Relaxed point defects in SiCdNa2O4 (I-4)

Each is one defect in a periodic cell, named by the atoms that it adds and removes. Nearby atoms may have rearranged, and its site needn't be the most stable one. Unless it was free, the lattice is the bulk crystal's, which may come from another functional.

One Cd vacancy (Cd7Na16O32Si8, net moment 1.9 μB), relaxed in PBEsol:
63
Lattice="-10.0742 0 0 0 -10.0742 0 5.0371 5.0371 8.6406" pbc="T T T"
Si -0.019 -4.933 0.049
Si 0.019 -0.104 0.049
O -4.16 -3.968 0.85
O -5.914 -1.069 0.85
Na -1.807 -7.877 0.851
Na -8.268 -7.234 0.851
O -9.116 -3.903 0.898
O -0.959 -1.134 0.898
O -4.045 -9.151 0.966
O -6.029 -5.96 0.966
O -9.252 -9.232 1.102
O -0.823 -5.879 1.102
Cd -5.037 -7.556 2.02
Na -2.668 -5.042 2.059
Na -7.406 0.005 2.059
Cd -5.037 -2.519 2.16
Na -7.56 -4.888 2.261
Cd 0 -2.519 2.3
Na -2.514 -0.149 2.261
O 1.676 -6.733 3.218
O -1.676 1.696 3.218
O -3.653 -6.597 3.422
O -1.595 -3.51 3.354
O 1.595 -1.527 3.354
O -6.421 1.56 3.422
Na -0.321 -5.749 3.469
O -6.487 -3.396 3.47
O -3.587 -1.641 3.47
Na 0.321 0.712 3.469
Si -2.623 -7.575 4.271
Si -7.451 -7.537 4.271
Na -5.048 -5.02 4.342
Si -2.56 -2.598 4.335
Si -7.514 -2.439 4.335
Na -5.026 -0.017 4.342
O -1.667 -6.611 5.211
O -6.591 -6.486 5.209
O 1.634 -3.437 5.243
O -1.634 -1.6 5.243
O -3.483 1.449 5.209
O 1.667 1.574 5.211
O -3.477 -3.606 5.258
O -6.597 -1.431 5.258
Na 0 2.519 6.43
Cd -2.439 -5.028 6.503
Cd 2.509 -4.958 6.457
Na -5.037 -2.519 6.531
Na 0 -2.519 6.48
Cd -2.509 -0.08 6.457
Cd 2.439 -0.009 6.503
Na -5.037 2.519 6.48
O -0.918 -4.152 7.718
O 4.092 -4.185 7.749
O -4.092 -0.852 7.749
O 0.918 -0.885 7.718
O -1.088 0.959 7.703
O 1.088 4.078 7.703
O 3.967 0.964 7.752
O -3.967 4.073 7.752
Si -0.08 0.041 8.626
Na -2.501 2.529 8.619
Na 2.501 2.508 8.619
Si 0.08 4.996 8.626
